Relaxed point defects in RaSnO3 (Pm-3m)

Each is one defect in a periodic cell, named by the atoms that it adds and removes. Nearby atoms may have rearranged, and its site needn't be the most stable one. Unless it was free, the lattice is the bulk crystal's, which may come from another functional.

One O vacancy (O35Ra12Sn12, charge +2), loosely relaxed in r2SCAN:
59
Lattice="4.1804 8.3609 4.1804 4.1804 4.1804 -8.3609 -4.1804 8.3609 -4.1804" pbc="T T T"
Sn 2.083 10.461 -10.454
O 2.002 12.605 -10.459
O 0.004 10.454 -10.449
O -2.08 10.459 -8.369
O 2.092 10.451 -8.363
O 2.014 14.628 -8.422
O 2.164 6.274 -8.305
Ra 0.004 12.512 -8.318
O 2.199 4.247 -6.275
Sn 1.868 6.268 -6.277
O 2.177 8.298 -6.269
O 6.163 8.295 -6.272
Sn -2.107 10.445 -6.27
Sn 2.099 10.443 -6.272
O 4.179 10.448 -6.278
Sn 6.251 10.444 -6.271
O 2.097 12.544 -6.279
O 6.259 12.547 -6.265
O 0.003 14.623 -6.279
Sn 2.084 14.633 -6.273
O 4.182 14.632 -6.274
O 2.102 16.716 -6.282
O 6.266 16.72 -6.268
O -0.001 10.422 -6.25
O -2.106 6.277 -4.172
O 2.175 6.27 -4.244
Ra 0.001 8.361 -4.181
O 2.106 10.444 -4.194
O 6.272 10.451 -4.183
Ra 4.156 12.523 -4.209
Ra 0.019 12.56 -4.204
O 2.072 14.631 -4.183
Ra 4.15 16.741 -4.201
Ra 4.192 8.389 -4.144
O -2.171 10.452 -4.123
O -0.001 2.098 -2.085
O 2.091 4.181 -2.093
O 0.003 6.299 -2.117
Sn 2.109 6.277 -2.096
O 2.117 8.358 -2.103
O 0.104 10.44 -2.096
Sn -1.865 10.454 -2.089
Sn 2.152 10.458 -2.092
O 4.223 10.484 -2.105
Sn 6.292 10.459 -2.095
O 2.091 12.541 -2.093
O -0.041 14.6 -2.082
Sn 2.03 14.624 -2.094
O 4.078 14.641 -2.087
O 2.068 16.724 -2.082
Ra -0.002 4.207 -0.049
O 2.081 6.262 0.003
Ra 0.032 8.344 0.014
Ra 4.181 8.362 -0.001
O 2.113 10.452 -0.003
Ra 4.162 12.52 0.022
Ra 0.025 12.556 0.02
Sn 2.101 10.45 2.087
Ra 4.169 8.335 4.135

One O vacancy (O35Ra12Sn12, charge +1, atomic moments summing to 0.7 μB), loosely relaxed in r2SCAN:
59
Lattice="4.1804 8.3609 4.1804 4.1804 4.1804 -8.3609 -4.1804 8.3609 -4.1804" pbc="T T T"
O 2.027 12.562 -10.459
O 2.149 6.272 -8.351
O -2.083 10.453 -8.367
O 2.091 10.451 -8.364
O 2.034 14.63 -8.376
Ra 0.001 12.504 -8.322
O 2.168 4.2 -6.274
Sn 1.977 6.268 -6.277
O 2.155 8.34 -6.268
O 6.195 8.341 -6.272
Sn -2.096 10.446 -6.28
O 0.002 10.431 -6.255
Sn 2.095 10.455 -6.273
O 4.178 10.458 -6.272
Sn 6.261 10.456 -6.272
O 2.092 12.545 -6.271
O 6.266 12.547 -6.273
O 0.004 14.628 -6.269
Sn 2.089 14.633 -6.263
O 4.181 14.631 -6.274
O 2.097 16.716 -6.274
O 4.185 18.805 -6.273
O 2.154 6.269 -4.2
Ra 0 8.36 -4.184
O 2.093 10.449 -4.185
O -2.152 10.453 -4.165
O 6.271 10.451 -4.183
Ra 4.169 12.533 -4.196
Ra 0.01 12.552 -4.2
O 2.086 14.629 -4.177
Ra 4.168 16.732 -4.195
Ra 4.184 8.396 -4.143
O 2.09 4.18 -2.093
Sn -2.093 6.267 -2.094
O 0 6.291 -2.111
Sn 2.098 6.276 -2.086
O 2.099 8.366 -2.098
O 0.039 10.449 -2.096
Sn 6.282 10.446 -2.095
Sn -1.975 10.453 -2.088
Sn 2.118 10.456 -2.094
O 4.201 10.47 -2.098
O 2.09 12.541 -2.093
O -0.018 14.613 -2.088
Sn 2.065 14.627 -2.092
O 4.143 14.634 -2.089
O 2.083 16.717 -2.089
Ra 0.001 4.219 -0.043
O 2.084 6.268 0.001
Ra 0.015 8.349 0.009
Ra 4.181 8.359 -0.005
O 2.096 10.453 -0.008
Ra 4.17 12.533 0.012
Ra 0.014 12.551 0.012
O 2.088 14.633 -0.001
Ra -0.001 16.686 -0.041
Sn 2.092 10.45 2.077
O 4.179 10.454 2.083
O 2.091 12.537 2.086

One Ra vacancy (O36Ra11Sn12, charge -2), loosely relaxed in r2SCAN:
59
Lattice="4.1804 8.3609 4.1804 4.1804 4.1804 -8.3609 -4.1804 8.3609 -4.1804" pbc="T T T"
O 2.104 10.448 -8.375
Ra -0.002 12.532 -8.403
O 2.095 14.639 -8.373
Sn 2.119 6.243 -6.307
O 2.085 8.36 -6.269
Sn -2.114 10.423 -6.254
Sn 2.098 10.449 -6.287
O 4.187 10.446 -6.281
O 0.007 10.459 -6.292
O 2.1 12.544 -6.284
O 0.005 14.633 -6.279
Sn 2.102 14.639 -6.282
O 4.189 14.639 -6.289
O 2.081 16.727 -6.274
O 4.179 6.337 -6.213
O 4.183 18.756 -6.219
O 2.086 6.276 -4.186
Ra -0.033 8.353 -4.198
Ra 4.19 8.365 -4.197
O 6.209 10.391 -4.185
O -2.017 10.515 -4.194
O 2.092 10.453 -4.19
Ra -0.002 12.543 -4.187
Ra 4.216 12.551 -4.185
O 2.106 14.628 -4.192
O 6.212 14.693 -4.188
Ra 4.183 16.728 -4.197
O 0.006 2.151 -2.158
O 0.008 14.573 -2.17
O 2.158 16.724 -2.163
O -2.085 4.182 -2.098
O 2.105 4.179 -2.108
Sn -2.118 6.298 -2.133
O 0 6.27 -2.094
Sn 2.088 6.267 -2.095
O 2.092 8.363 -2.098
Sn -2.121 10.427 -2.135
O 4.181 10.45 -2.092
O 0.001 10.458 -2.096
Sn 2.091 10.459 -2.093
Sn 6.302 10.482 -2.124
O -2.083 12.543 -2.099
O 2.1 12.547 -2.112
O 4.184 14.633 -2.099
Sn 2.068 14.664 -2.07
O -2.025 8.364 -2.036
O 6.21 12.543 -2.036
Ra 0.01 4.165 -0.006
O 2.091 6.268 -0.007
Ra 0.006 8.361 -0.009
Ra 4.195 8.373 0.025
O 2.088 10.455 -0.006
O 6.272 10.456 -0.009
Ra 4.174 12.544 -0.003
Ra 0.005 12.562 -0.011
O 2.151 14.576 -0.011
O 2.031 8.362 2.02
Sn 2.128 6.299 2.115
Sn 2.127 10.429 2.112

One Sn vacancy (O36Ra12Sn11, charge -4), loosely relaxed in r2SCAN:
59
Lattice="4.1804 8.3609 4.1804 4.1804 4.1804 -8.3609 -4.1804 8.3609 -4.1804" pbc="T T T"
Ra 0.137 12.675 -12.396
Ra 0.128 12.669 -8.479
Ra 0.01 8.369 -8.363
O 2.103 10.392 -8.341
O 2.08 14.637 -8.155
Sn 2.019 6.289 -6.252
O 3.978 6.264 -6.263
O 2.034 8.382 -6.273
Sn 2.092 10.449 -6.272
Sn -2.067 10.47 -6.345
O 0.027 10.468 -6.342
O 4.161 10.507 -6.286
O 4.159 18.748 -6.261
O 2.089 12.517 -6.218
O -0.024 14.609 -6.205
Sn 2.071 14.61 -6.195
O 4.203 14.633 -6.235
O 2.062 16.743 -6.21
O -2.081 10.443 -4.386
Ra 4.282 8.227 -4.315
Ra 0.007 4.195 -4.163
O 2.025 6.287 -4.157
O 2.162 10.433 -4.208
O 6.258 10.509 -4.159
Ra 4.18 12.532 -4.201
O 2.107 14.623 -4.164
O 6.23 14.629 -4.204
Ra -0.126 12.399 -4.073
Ra -0.1 8.5 -4.047
O 2.119 16.697 -2.152
O 2.095 4.203 -2.148
Sn -2.083 6.187 -2.084
O 0.022 6.212 -2.081
Sn 2.089 6.269 -2.093
O -2.094 8.148 -2.098
O 2.151 8.335 -2.092
Sn 2.164 10.428 -2.115
O 4.198 10.445 -2.074
Sn 6.288 10.45 -2.105
O 0.205 10.458 -2.096
O 6.205 12.516 -2.066
O 2.157 12.563 -2.116
Sn 2.077 14.63 -2.077
O 4.166 14.636 -2.107
O 0.025 14.691 -2.103
Ra -0.137 8.477 -0.145
Ra -0.14 12.41 -0.142
O 2.081 6.325 -0.024
Ra 4.171 8.345 -0.001
O 2.133 10.453 0.019
O 6.254 10.455 -0.017
O 2.104 14.571 -0.025
Ra 0.138 4.056 0.135
O 4.16 10.447 2.047
O 2.096 4.392 2.092
Sn 2.085 6.355 2.081
O 2.09 8.38 2.085
Sn 2.091 10.45 2.089
O 2.093 12.521 2.089

One Sn vacancy (O36Ra12Sn11, charge -3, atomic moments summing to 0.9 μB), loosely relaxed in r2SCAN:
59
Lattice="4.1804 8.3609 4.1804 4.1804 4.1804 -8.3609 -4.1804 8.3609 -4.1804" pbc="T T T"
Ra 0.121 12.656 -12.419
Ra 0.124 12.666 -8.477
Ra 0.012 8.372 -8.364
O 2.097 10.41 -8.346
O 2.072 14.626 -8.162
Sn -2.077 10.469 -6.354
Sn 2.011 6.289 -6.26
O 3.983 6.269 -6.256
O 2.032 8.384 -6.273
O 0.019 10.476 -6.329
Sn 2.092 10.45 -6.273
O 4.164 10.492 -6.279
O 4.164 18.758 -6.268
O 2.09 12.517 -6.214
O -0.017 14.603 -6.216
Sn 2.079 14.612 -6.19
O 4.201 14.632 -6.239
O 2.07 16.741 -6.215
O -2.07 10.453 -4.383
Ra 4.289 8.236 -4.303
Ra 0.004 4.191 -4.17
O 2.038 6.293 -4.163
O 2.146 10.427 -4.201
O 6.264 10.501 -4.163
Ra 4.181 12.529 -4.193
O 2.105 14.625 -4.161
O 6.24 14.628 -4.202
Ra -0.104 8.483 -4.058
Ra -0.125 12.414 -4.069
O 2.093 4.203 -2.15
Sn -2.085 6.177 -2.09
O 0.018 6.227 -2.086
Sn 2.091 6.269 -2.091
O -2.093 8.154 -2.094
O 2.152 8.335 -2.092
Sn 2.172 10.429 -2.104
O 4.202 10.445 -2.078
O 0.201 10.452 -2.109
Sn 6.288 10.45 -2.107
O 6.212 12.52 -2.072
O 2.15 12.56 -2.112
Sn 2.076 14.63 -2.078
O 4.162 14.636 -2.105
O 0.02 14.682 -2.097
O 2.113 16.7 -2.149
Ra -0.114 8.458 -0.12
Ra -0.121 12.425 -0.123
O 2.086 6.309 -0.019
Ra 4.17 8.345 -0.003
O 2.124 10.452 0.019
O 6.258 10.453 -0.022
O 2.099 14.578 -0.022
Ra 0.119 4.08 0.113
O 2.095 4.385 2.091
Sn 2.088 6.362 2.086
O 2.088 8.382 2.086
Sn 2.091 10.45 2.089
O 4.161 10.446 2.055
O 2.095 12.517 2.09

One interstitial O atom (O37Ra12Sn12, charge -2), loosely relaxed in r2SCAN:
61
Lattice="4.1804 8.3609 4.1804 4.1804 4.1804 -8.3609 -4.1804 8.3609 -4.1804" pbc="T T T"
O -0.001 10.452 -10.424
O 2.092 12.546 -10.383
Sn 2.085 14.635 -10.427
O 2.098 16.754 -10.33
Ra 0.137 8.361 -8.445
O 2.108 10.443 -8.363
O 2.087 6.274 -8.33
Ra -0.032 12.517 -8.297
Ra 4.161 12.545 -8.34
O 2.09 14.635 -8.331
Sn 2.094 10.441 -6.264
O 2.083 12.51 -6.333
O 4.201 14.634 -6.278
O 2.09 16.717 -6.278
Sn 2.07 6.291 -6.231
O 4.162 6.269 -6.206
O -0.003 6.367 -6.246
O 2.156 8.367 -6.246
Sn -2.087 10.146 -6.232
O 0.01 10.38 -6.248
O 4.18 10.452 -6.243
Sn 6.265 10.462 -6.217
O 6.21 12.536 -6.238
Sn 2.096 14.627 -6.238
O -2.096 8.378 -5.086
O 2.092 2.324 -4.188
O 2.094 6.28 -4.152
O 2.108 10.467 -4.167
Ra 0.006 12.541 -4.15
O 2.09 14.375 -4.222
Ra 0.004 4.177 -4.148
Ra 4.196 8.362 -4.14
O 6.25 10.457 -4.12
O -2.085 10.723 -4.086
Ra 4.129 12.568 -4.112
Ra 0.149 8.382 -4.049
Ra 8.211 12.544 -4.036
O 2.1 16.708 -3.189
O 2.091 4.173 -2.063
Sn 2.092 6.222 -2.057
Sn -2.075 6.279 -2.1
O 4.173 6.27 -2.09
O 2.091 8.363 -2.056
O 4.166 10.434 -2.08
Sn 2.091 10.504 -2.061
O 2.095 12.551 -2.064
O 6.186 12.575 -2.068
O -0.01 14.701 -2.052
O -2.008 4.149 -2.049
O 0.014 6.289 -2.04
Sn 6.252 10.443 -2.023
O 0.008 10.454 -2.032
Sn 2.087 14.943 -2.048
Ra 4.047 8.347 -0.072
Ra 0.054 4.157 -0.011
O 2.079 6.257 0.047
O 2.09 10.443 0.032
Ra 0.036 12.563 -0.006
O 2.096 14.385 0.065
Sn 2.11 10.432 2.111
O 4.183 10.36 2.128

One interstitial O atom (O37Ra12Sn12, charge -1, atomic moments summing to 0.9 μB), loosely relaxed in r2SCAN:
61
Lattice="4.1804 8.3609 4.1804 4.1804 4.1804 -8.3609 -4.1804 8.3609 -4.1804" pbc="T T T"
O 0 10.452 -10.421
O 2.098 12.549 -10.434
Sn 2.087 14.643 -10.426
O 2.099 16.748 -10.346
Ra 0.147 8.363 -8.436
O 2.105 10.454 -8.356
O 2.091 6.271 -8.331
Ra -0.014 12.527 -8.314
Ra 4.167 12.543 -8.335
O 2.091 14.632 -8.331
Sn 2.093 10.447 -6.257
O 2.084 12.515 -6.315
O 4.195 14.634 -6.27
O -0.006 6.348 -6.242
Sn 2.074 6.284 -6.232
O 4.166 6.269 -6.211
O 2.137 8.367 -6.241
Sn -2.089 10.324 -6.235
O 0.002 10.393 -6.243
O 4.181 10.452 -6.24
Sn 6.268 10.455 -6.225
O 6.227 12.536 -6.241
Sn 2.093 14.62 -6.238
Sn 6.287 14.619 -6.25
O 2.084 16.715 -6.227
O -2.107 8.397 -5.248
O 2.093 2.277 -4.178
O 2.102 10.467 -4.158
Ra 0.002 12.543 -4.151
O 2.092 14.412 -4.204
Ra 0.001 4.181 -4.149
O 2.093 6.275 -4.148
Ra 0.137 8.374 -4.062
Ra 4.195 8.362 -4.143
O 6.257 10.45 -4.125
O -2.09 10.677 -4.098
Ra 4.151 12.555 -4.132
Ra 8.215 12.542 -4.045
O 2.11 16.688 -3.048
O -2.021 4.157 -2.055
O 2.09 4.158 -2.064
Sn 2.091 6.233 -2.059
Sn -2.075 6.276 -2.091
O 4.171 6.264 -2.082
O 2.09 8.363 -2.057
O 4.166 10.445 -2.073
Sn 2.09 10.493 -2.06
O 2.092 12.567 -2.059
O 6.204 12.565 -2.064
O -0.001 14.692 -2.057
Sn 2.089 14.761 -2.064
O 0.015 6.279 -2.046
Sn 6.256 10.446 -2.031
O 0.01 10.461 -2.037
Ra 4.047 8.351 -0.057
Ra 0.033 4.169 0.013
O 2.082 6.256 0.039
O 2.09 10.451 0.029
Ra 0.015 12.558 0.016
O 2.09 14.444 0.057
O 4.187 10.376 2.123

One interstitial Ra atom (O36Ra13Sn12, charge +2), loosely relaxed in r2SCAN:
61
Lattice="4.1804 8.3609 4.1804 4.1804 4.1804 -8.3609 -4.1804 8.3609 -4.1804" pbc="T T T"
O 1.952 12.575 -10.587
O 0.019 10.287 -10.248
Ra 0.027 12.58 -8.37
Ra 4.18 19.537 -8.356
O 1.923 6.475 -8.338
Ra 0.001 8.386 -8.326
O -2.066 10.477 -8.342
O 2.151 10.538 -8.332
O 2.149 14.599 -8.326
O 2.25 4.203 -6.389
O 0.02 6.292 -6.25
Sn -1.992 10.534 -6.321
O 0.034 10.458 -6.317
O 4.185 10.529 -6.29
O 4.191 14.591 -6.29
O 0.02 14.651 -6.253
Sn 2.043 6.354 -6.176
O 2.092 8.424 -6.236
Sn 2.09 10.497 -6.225
O 2.102 12.563 -6.242
Sn 2.085 14.63 -6.231
O 2.093 16.702 -6.232
O -2.203 8.383 -6.115
O 6.446 12.551 -6.093
O 4.198 6.482 -6.04
Ra 0.037 4.204 -4.177
O -1.887 6.11 -4.164
Ra -0.006 8.4 -4.152
O 6.077 10.285 -4.156
O 2.111 10.474 -4.161
O -1.85 10.658 -4.165
Ra 4.231 12.544 -4.167
Ra 0.057 12.567 -4.194
O 2.178 14.668 -4.173
O 2.047 6.273 -4.149
Ra 4.165 8.383 -4.125
O 0.024 2.289 -2.262
O 0.025 14.468 -2.281
O -2.065 4.202 -2.069
O 2.122 4.243 -2.084
Sn 2.137 6.316 -2.092
O 2.123 8.382 -2.082
Sn 2.131 10.449 -2.095
O 2.128 12.521 -2.085
O -2.068 12.564 -2.073
Sn 2.177 14.592 -2.146
Sn -2.02 6.268 -2.021
O 0.03 6.359 -2.032
O 0.036 10.416 -2.031
Sn 6.216 10.412 -2.003
Sn -2.008 10.513 -2.011
O 4.189 10.491 -2.002
Ra 0.038 1.419 0.03
Ra 0.011 4.539 0.01
O 2.072 6.351 0.004
Ra 0.022 8.385 0.019
O 2.07 10.406 0.01
Ra 0.031 12.233 0.029
Ra 4.195 8.362 0.051
Sn 2.051 6.254 2.05
Sn 2.061 10.496 2.059

One interstitial Sn atom (O36Ra12Sn13, charge +4), loosely relaxed in r2SCAN:
61
Lattice="4.1804 8.3609 4.1804 4.1804 4.1804 -8.3609 -4.1804 8.3609 -4.1804" pbc="T T T"
O 0.017 10.5 -10.502
Sn 2.108 14.735 -10.352
Sn 2.096 10.348 -10.345
Ra 4.17 8.343 -8.353
O 2.078 10.476 -8.35
Ra 0.005 12.56 -8.37
O 2.093 14.609 -8.354
Ra 4.165 16.738 -8.346
Sn -2.095 10.558 -6.383
O 4.215 6.206 -6.348
Sn 2.09 6.272 -6.275
O 2.165 8.363 -6.289
O 4.177 10.443 -6.311
Sn 2.114 10.489 -6.296
O 2.081 12.546 -6.273
O 6.182 12.543 -6.3
O 0.018 14.613 -6.262
Sn 2.091 14.632 -6.274
O 4.163 14.652 -6.287
O 2.101 16.718 -6.276
O -0.034 6.338 -6.201
O -2.107 8.365 -6.159
O -0.015 10.404 -6.226
Ra 0.012 4.199 -4.195
O 2.178 6.254 -4.179
O -2.103 6.389 -4.181
Sn -2.086 8.362 -4.185
Ra 0.671 8.378 -4.152
Ra 4.264 8.38 -4.158
O -2.076 10.335 -4.187
O 6.195 10.429 -4.201
O 2.166 10.475 -4.167
Ra 0.017 12.528 -4.205
Ra 4.098 12.524 -4.212
Ra 7.69 12.525 -4.214
O 6.185 14.649 -4.191
O 2.088 14.656 -4.194
Ra 4.177 16.702 -4.179
O 2.104 18.788 -4.198
O -2.071 8.36 -2.211
Sn 2.074 14.53 -2.198
O 2.087 4.196 -2.065
O -0.009 6.314 -2.138
Sn 2.13 6.252 -2.056
O 2.18 8.362 -2.068
O -0.003 10.41 -2.137
Sn 6.248 10.415 -2.073
O 4.186 10.46 -2.059
O 6.197 12.541 -2.081
O 0.005 14.677 -2.052
O 0.01 2.049 -2.048
Sn 2.125 10.475 -2.04
O 2.076 12.531 -2.048
O 2.098 6.259 -0.011
Ra 0.019 8.368 0.004
Ra 4.162 8.356 -0.01
O 2.084 10.465 0.002
O 2.105 4.193 2.038
Sn 2.058 6.25 2.033
Sn 2.051 10.473 2.046
O 2.095 12.529 2.057

One interstitial Sn atom (O36Ra12Sn13, charge +2), loosely relaxed in r2SCAN:
61
Lattice="4.1804 8.3609 4.1804 4.1804 4.1804 -8.3609 -4.1804 8.3609 -4.1804" pbc="T T T"
Sn 2.776 15.299 -9.761
O 2.093 10.42 -8.351
Ra -0.013 8.352 -8.331
Ra -0.034 12.516 -8.302
O 2.026 14.592 -8.132
Sn -2.135 10.408 -6.427
Sn 1.935 6.228 -6.318
O 2.038 8.336 -6.286
O -0.024 10.437 -6.326
Sn 2.059 10.434 -6.275
O 4.133 10.447 -6.306
O 2.069 12.531 -6.251
O -0.01 14.611 -6.253
O 4.194 14.655 -6.289
O 2.118 16.73 -6.28
O 4.193 18.82 -6.294
O 3.915 6.272 -6.249
Sn 2.102 14.638 -6.152
O -2.054 10.456 -4.447
Ra 0.001 12.532 -4.275
Ra 0.03 4.173 -4.195
O 2.043 6.256 -4.207
Ra 0.062 8.335 -4.217
Ra 4.086 8.351 -4.181
O 2.103 10.43 -4.19
O 6.259 10.405 -4.231
Ra 4.115 12.514 -4.202
O 6.245 14.569 -4.228
O 2.073 14.609 -4.15
Sn -2.819 9.742 -2.825
O 6.244 12.497 -2.153
O -2.07 4.166 -2.071
O 2.078 4.155 -2.147
O 0.012 6.239 -2.092
Sn 2.088 6.253 -2.123
O 2.109 8.351 -2.112
O 0.23 10.415 -2.143
O 4.212 10.425 -2.114
Sn 6.268 10.433 -2.124
Sn 2.21 10.458 -2.079
O 2.085 12.55 -2.066
O -0.049 14.585 -2.105
Sn 2.059 14.614 -2.093
O 4.114 14.621 -2.103
O 2.027 16.677 -2.117
Sn -2.039 6.198 -2.041
O -2.033 8.161 -2.036
Ra 4.158 8.333 -0.065
O 6.253 10.438 -0.068
Ra -0.045 4.2 -0.046
O 2.052 6.264 -0.049
Ra 0.011 8.304 0.009
O 2.084 10.475 0.012
O 2.066 14.639 0.012
Ra 0.262 12.747 0.259
O 1.996 4.345 1.996
Sn 2.003 6.306 2.001
O 2.036 8.338 2.034
Sn 2.075 10.433 2.073
O 4.135 10.39 2.075
Ra 3.882 8.111 3.882

One interstitial Sn atom (O36Ra12Sn13, charge +3, atomic moments summing to 1 μB), loosely relaxed in r2SCAN:
61
Lattice="4.1804 8.3609 4.1804 4.1804 4.1804 -8.3609 -4.1804 8.3609 -4.1804" pbc="T T T"
O 0.025 10.493 -10.479
O 2.088 10.432 -8.358
Ra -0.05 12.505 -8.291
O 1.997 14.554 -8.179
Sn -2.129 10.411 -6.419
Sn 1.943 6.231 -6.311
O 2.036 8.332 -6.298
O -0.026 10.428 -6.322
Sn 2.061 10.434 -6.276
O 4.14 10.433 -6.303
O 2.082 12.535 -6.251
O -0.007 14.619 -6.256
O 4.183 14.657 -6.305
O 2.129 16.721 -6.314
O 3.964 6.313 -6.217
Sn 2.097 14.637 -6.158
O -2.029 10.493 -4.398
Ra 0.017 12.543 -4.286
O 2.043 6.248 -4.209
O -2.118 6.313 -4.156
Ra 0.071 8.324 -4.233
Ra 4.076 8.362 -4.165
O 2.103 10.438 -4.188
O 6.261 10.372 -4.243
Ra 4.123 12.515 -4.201
O 6.264 14.567 -4.218
Ra 4.167 16.712 -4.159
O 2.074 14.628 -4.146
Sn -2.858 9.711 -2.861
O 0.183 10.374 -2.178
O 6.279 12.507 -2.164
O -2.072 4.17 -2.074
O 2.065 4.151 -2.147
O 0.005 6.251 -2.096
Sn 2.086 6.254 -2.121
O 2.11 8.355 -2.099
O 4.216 10.446 -2.11
Sn 6.269 10.434 -2.122
Sn 2.204 10.457 -2.085
O 2.049 12.541 -2.054
O -0.06 14.552 -2.102
Sn 2.06 14.615 -2.093
O 4.112 14.601 -2.106
O 2.016 16.687 -2.083
Sn -2.04 6.216 -2.042
O -1.996 8.226 -1.997
Sn -1.369 11.142 -1.368
Ra -0.065 4.212 -0.066
Ra 4.16 8.334 -0.058
O 6.253 10.419 -0.07
O 2.056 6.253 -0.041
Ra 0.03 8.292 0.028
O 2.064 10.477 0.002
Ra 4.202 12.532 -0.015
Ra 0.291 12.781 0.288
O 1.961 4.277 1.959
Sn 2.004 6.286 2.003
O 2.037 8.333 2.035
Sn 2.074 10.433 2.073
O 4.145 10.387 2.088
Ra 3.852 8.079 3.852

O in place of one Ra atom (O37Ra11Sn12, charge -2), loosely relaxed in r2SCAN:
60
Lattice="4.1804 8.3609 4.1804 4.1804 4.1804 -8.3609 -4.1804 8.3609 -4.1804" pbc="T T T"
Sn 2.05 10.504 -10.481
Sn 2.06 14.65 -10.476
O 2.086 8.386 -10.428
O 0.009 10.418 -10.299
O 2.142 10.478 -8.357
Ra 0.02 12.565 -8.368
O 2.093 14.679 -8.361
Ra 0.039 8.348 -8.338
O -2.084 10.45 -8.262
Sn 2.123 6.228 -6.311
O 0.012 6.284 -6.258
O -2.02 8.373 -6.311
O 2.109 8.36 -6.281
O 6.27 8.427 -6.268
O 0.018 10.458 -6.274
Sn 2.115 10.451 -6.281
O 2.106 12.553 -6.281
Sn 2.11 14.656 -6.26
O 4.19 14.651 -6.294
O 4.182 6.348 -6.208
Sn -2.122 10.431 -6.201
O 4.217 10.475 -6.238
O 2.082 16.714 -6.161
O 2.026 4.174 -6.134
O 6.612 11.273 -4.584
Ra -0.033 4.217 -4.163
O 2.088 6.303 -4.195
Ra 4.149 8.347 -4.185
Ra -0.028 8.364 -4.199
O 2.111 10.453 -4.185
O -2.017 10.552 -4.165
Ra 0.034 12.541 -4.212
Ra 4.22 12.556 -4.169
O 2.155 14.628 -4.187
O 6.21 14.651 -4.194
O 6.221 10.049 -3.851
O 0.033 14.555 -2.317
O 0.004 2.181 -2.136
O 2.108 4.187 -2.117
O -0.015 6.289 -2.121
Sn 2.081 6.274 -2.133
O 4.184 6.281 -2.094
O 2.081 8.377 -2.087
O -0.003 10.489 -2.097
Sn 2.097 10.481 -2.084
O 2.113 12.564 -2.132
Sn 2.066 14.672 -2.081
O -2.034 8.395 -2.044
O 4.176 10.461 -2.022
Sn 6.304 10.484 -1.899
O 2.043 6.234 -0.091
Ra -0.02 4.162 -0.019
Ra -0.015 8.41 -0.04
Ra 4.205 8.388 0.016
O 2.077 10.568 -0.023
Ra 0.024 12.594 -0.007
O 2.111 14.587 -0.009
O 2.049 8.442 1.738
Sn 2.142 6.348 1.918
Sn 2.121 10.447 2.087

O in place of one Ra atom (O37Ra11Sn12, charge -1, atomic moments summing to 0.9 μB), loosely relaxed in r2SCAN:
60
Lattice="4.1804 8.3609 4.1804 4.1804 4.1804 -8.3609 -4.1804 8.3609 -4.1804" pbc="T T T"
Sn 2.042 10.505 -10.486
Sn 2.056 14.628 -10.478
O 2.083 8.382 -10.441
O 2.14 12.564 -10.391
O -0.013 10.408 -10.335
Ra 4.151 8.315 -8.388
O 2.133 10.466 -8.355
Ra 0.027 12.562 -8.372
O 2.095 14.68 -8.364
Ra 0.035 8.359 -8.33
O -2.095 10.449 -8.239
Sn 2.128 6.231 -6.313
O 0.01 6.28 -6.263
O -2.033 8.37 -6.306
O 2.108 8.369 -6.272
O 0.012 10.464 -6.262
Sn 2.107 10.456 -6.278
O 2.118 12.556 -6.278
Sn 2.105 14.663 -6.269
O 4.187 14.663 -6.292
O 2.03 4.174 -6.167
O 4.184 6.356 -6.208
O 6.283 8.43 -6.238
Sn -2.133 10.425 -6.183
O 4.24 10.47 -6.229
O 2.081 16.752 -6.225
O 6.923 11.192 -4.605
Ra -0.026 4.215 -4.162
O 2.094 6.299 -4.206
Ra 4.144 8.343 -4.183
Ra -0.056 8.37 -4.191
O 2.121 10.463 -4.186
O -2.023 10.56 -4.155
Ra 0.035 12.526 -4.228
Ra 4.204 12.584 -4.173
O 2.135 14.641 -4.19
O 6.203 14.656 -4.189
O 6.138 10.274 -3.901
O 0.018 14.563 -2.303
Sn 2.078 6.272 -2.152
O -0.011 2.158 -2.129
O 2.096 4.187 -2.11
O -0.019 6.285 -2.126
O 4.188 6.284 -2.103
O 2.085 8.376 -2.106
O -0.001 10.488 -2.089
Sn 2.097 10.47 -2.09
O 2.106 12.559 -2.118
Sn 2.072 14.678 -2.07
O 4.192 10.46 -2.049
Sn 6.305 10.497 -1.861
O 2.051 6.261 -0.119
Ra -0.026 8.402 -0.044
Ra 4.194 8.39 0.026
O 2.081 10.498 -0.009
Ra 0.024 12.574 0.002
O 2.094 14.577 -0.01
Sn 2.117 6.297 1.866
O 2.007 8.395 1.88
Sn 2.116 10.45 2.107

O in place of one Sn atom (O37Ra12Sn11, charge +2, atomic moments summing to 1.7 μB), loosely relaxed in r2SCAN:
60
Lattice="4.1804 8.3609 4.1804 4.1804 4.1804 -8.3609 -4.1804 8.3609 -4.1804" pbc="T T T"
Sn 2.085 10.268 -10.433
O 0.041 10.505 -10.434
O 2.077 12.849 -10.335
O 1.954 14.184 -10.049
O 2.092 14.452 -8.723
O 2.093 10.481 -8.402
Ra 4.175 4.257 -8.329
Ra 0.008 8.346 -8.346
Ra -0.051 12.534 -8.332
Sn -2.096 10.45 -6.383
O 0.064 14.612 -6.356
O 4.105 14.604 -6.362
O 2.102 4.17 -6.264
Sn 1.942 6.237 -6.259
O 3.937 6.515 -6.295
O 2.108 8.348 -6.284
O 0.033 10.444 -6.323
Sn 2.101 10.485 -6.3
O 4.16 10.506 -6.287
O 2.07 12.575 -6.306
O 6.26 12.553 -6.265
Sn 6.256 14.607 -6.279
O 6.237 16.643 -6.283
O 2.119 16.668 -6.344
O -0.054 6.311 -6.226
O -2.078 8.382 -6.215
Sn 2.079 14.608 -6.074
O -2.084 10.44 -4.354
O 2.043 6.241 -4.162
Ra 4.215 8.346 -4.241
O 2.129 10.465 -4.208
O 6.286 10.467 -4.174
Ra 4.166 12.523 -4.17
O 6.169 14.613 -4.205
O 2.107 18.783 -4.233
O -2.107 6.374 -4.088
Ra 0.007 8.438 -4.124
Ra -0.062 12.44 -4.059
O 2.082 14.64 -4.079
O 2.103 4.182 -2.093
O -0.05 6.325 -2.078
Sn 2.108 6.271 -2.103
O 2.181 8.325 -2.113
Sn 2.21 10.446 -2.076
O 4.234 10.44 -2.096
Sn 6.307 10.44 -2.124
O 0.231 10.453 -2.148
O 2.148 12.578 -2.03
Sn 2.07 14.644 -2.008
O 0.022 14.7 -2.047
Ra -0.05 12.469 -0.114
Ra 0.075 4.143 0.048
O 2.129 6.285 -0.033
Ra 4.18 8.348 0
Ra 0.057 8.35 -0.023
O 2.104 10.413 0.014
Ra 4.169 12.53 0.004
O 2.096 4.351 2.082
Sn 2.103 6.349 2.083
O 4.165 10.442 2.055
